Relaxed structures: F-43m CdS(110) on Ama2 Sr2SnS4(100)

3 cells of CdS(110) on 2 of Sr2SnS4(100), with [1-1-2] along [001]; the film is strained by +1.7% and +1.3% in the plane and −1.6% along its normal. The learned potential PET-MAD placed the film on the substrate, for up to three pairs of terminations. DFT then relaxed up to 6 Å on each side of the interface, with the rest of the substrate held and the rest of the film rigid, and the same atoms of each slab alone.

The interface (33 Cd, 65 S, 8 Sn and 16 Sr atoms), relaxed in r2SCAN+rVV10:
122
Lattice="4.1895 5.9473 0 -8.4424 5.9473 0 0 0 56" pbc="T T F"
Sr -4.183 11.736 7.562
S 1.395 6.453 7.738
S -5.47 6.173 7.852
S -2.026 7.355 9.395
Sn -4.41 7.521 9.535
S -2.569 4.146 9.628
S 0.215 1.629 9.679
Sn -2.212 1.814 9.656
S -4.806 9.914 9.664
Sr 0.517 4.479 9.807
Sr -5.493 4.103 10.062
S -5.092 6.593 11.669
S 1.192 6.664 11.662
Sr 0.012 0.019 12.134
Sr -2.135 6.019 12.098
S -0.506 3.337 12.694
S -2.632 9.284 12.694
Sr -2.451 2.074 14.644
Sn -5.993 4.462 14.644
Sn 0.323 4.461 14.644
S -3.642 4.895 14.644
S 2.674 4.895 14.644
S -7.079 6.631 14.644
S -0.763 6.631 14.644
Sr -4.577 8.021 14.644
S -0.506 3.337 16.594
S -2.632 9.284 16.594
Sr -2.129 5.944 17.143
Sr 4.187 5.943 17.143
S -5.13 6.594 17.691
S 1.186 6.594 17.691
S 0.185 1.514 19.642
Sn -2.224 1.807 19.642
S -2.607 4.166 19.642
Sr -5.664 4.338 19.642
Sr 0.652 4.338 19.642
S -1.941 7.461 19.642
Sn -4.35 7.754 19.642
S -4.733 10.113 19.642
S -5.138 6.618 21.625
S 1.216 6.573 21.565
Sr -2.162 5.856 22.093
Sr -8.357 6.046 22.207
S -0.456 3.232 22.614
S -2.612 9.438 22.659
Sn 0.418 4.501 24.433
S -0.679 6.646 24.431
Sr -4.674 8.131 24.443
S -3.564 4.817 24.581
S 2.734 4.955 24.561
Sr -2.325 1.962 24.742
Sn -5.905 4.38 24.705
S -6.984 6.507 25.195
S -0.478 3.451 26.409
S -2.568 8.863 26.403
Sr -1.952 5.955 26.927
Cd -6.589 6.818 27.822
S 1.004 7.173 27.781
S -5.616 9.132 27.881
S -4.456 5.427 28.21
Cd -0.736 8.97 28.248
Cd 0.936 4.645 28.288
Cd -1.678 1.804 29.783
S -8.047 6.25 29.831
S -1.004 4.296 29.972
Cd -4.372 9.659 29.953
S -2.289 8.198 30.109
Cd -3.09 5.8 30.299
Cd -6.687 6.798 31.924
Cd 0.477 4.766 32.028
S 1.199 7.228 31.959
S -5.891 9.225 31.995
Cd -0.849 8.697 32.12
S -4.622 5.258 32.168
Cd -1.634 1.798 34.059
S -0.98 4.268 34.058
Cd -3.052 5.763 34.059
S -8.005 6.25 34.058
S -2.397 8.233 34.058
Cd -4.469 9.728 34.059
Cd 0.461 4.772 36.098
S -4.492 5.259 36.097
Cd -6.564 6.754 36.098
S 1.115 7.242 36.097
Cd -0.957 8.737 36.098
S -5.91 9.224 36.097
Cd -1.634 1.798 38.137
S -0.98 4.268 38.137
Cd -3.052 5.763 38.137
S -8.005 6.25 38.137
S -2.397 8.233 38.137
Cd -4.469 9.728 38.137
Cd 0.461 4.772 40.176
S -4.492 5.259 40.176
Cd -6.564 6.754 40.176
S 1.115 7.242 40.176
Cd -0.957 8.737 40.176
S -5.91 9.224 40.176
Cd -1.634 1.798 42.216
S -0.98 4.268 42.215
Cd -3.052 5.763 42.216
S -8.005 6.25 42.215
S -2.397 8.233 42.215
Cd -4.469 9.728 42.216
Cd 0.5 4.789 44.196
Cd -6.525 6.772 44.196
Cd -0.918 8.754 44.196
S -4.455 5.277 44.282
S 1.152 7.259 44.282
S -5.873 9.241 44.282
S -0.955 4.285 46.242
S -7.98 6.268 46.242
S -2.373 8.25 46.242
Cd -1.599 1.82 46.39
Cd -3.017 5.785 46.39
Cd -4.434 9.75 46.39
Cd 0.881 4.926 47.812
Cd -6.144 6.908 47.812
Cd -0.537 8.891 47.812
S -4.378 5.304 48.438
S 1.229 7.286 48.438
S -5.796 9.268 48.438

The strained slab of F-43m CdS(110) alone (33 Cd and 33 S atoms), relaxed in r2SCAN+rVV10:
66
Lattice="4.1895 5.9473 0 -8.4424 5.9473 0 0 0 34.56" pbc="T T F"
S -4.384 5.302 6.98
S 1.222 7.283 6.979
S -5.801 9.267 6.981
Cd 0.878 4.923 7.605
Cd -6.147 6.908 7.606
Cd -0.54 8.89 7.605
Cd -1.599 1.82 9.028
Cd -3.018 5.785 9.029
Cd -4.435 9.749 9.029
S -0.957 4.285 9.176
S -7.981 6.266 9.176
S -2.374 8.25 9.176
S -4.455 5.276 11.137
S 1.152 7.26 11.136
S -5.873 9.242 11.137
Cd 0.501 4.79 11.22
Cd -6.524 6.772 11.221
Cd -0.917 8.755 11.22
Cd -1.634 1.798 13.201
S -0.98 4.268 13.2
Cd -3.052 5.763 13.201
S -8.005 6.25 13.2
S -2.397 8.233 13.2
Cd -4.469 9.728 13.201
Cd 0.461 4.772 15.24
S -4.492 5.259 15.239
Cd -6.564 6.754 15.24
S 1.115 7.242 15.239
Cd -0.957 8.737 15.24
S -5.91 9.224 15.239
Cd -1.634 1.798 17.279
S -0.98 4.268 17.279
Cd -3.052 5.763 17.279
S -8.005 6.25 17.279
S -2.397 8.233 17.279
Cd -4.469 9.728 17.279
Cd 0.461 4.772 19.319
S -4.492 5.259 19.318
Cd -6.564 6.754 19.319
S 1.115 7.242 19.318
Cd -0.957 8.737 19.319
S -5.91 9.224 19.318
Cd -1.634 1.798 21.358
S -0.98 4.268 21.357
Cd -3.052 5.763 21.358
S -8.005 6.25 21.357
S -2.397 8.233 21.357
Cd -4.469 9.728 21.358
Cd 0.5 4.789 23.338
Cd -6.525 6.772 23.338
Cd -0.918 8.754 23.338
S -4.455 5.277 23.424
S 1.152 7.259 23.424
S -5.873 9.241 23.424
S -0.955 4.285 25.384
S -7.98 6.268 25.384
S -2.373 8.25 25.384
Cd -1.599 1.82 25.532
Cd -3.017 5.785 25.532
Cd -4.434 9.75 25.532
Cd 0.881 4.926 26.954
Cd -6.144 6.908 26.954
Cd -0.537 8.891 26.954
S -4.378 5.304 27.581
S 1.229 7.286 27.581
S -5.796 9.268 27.581
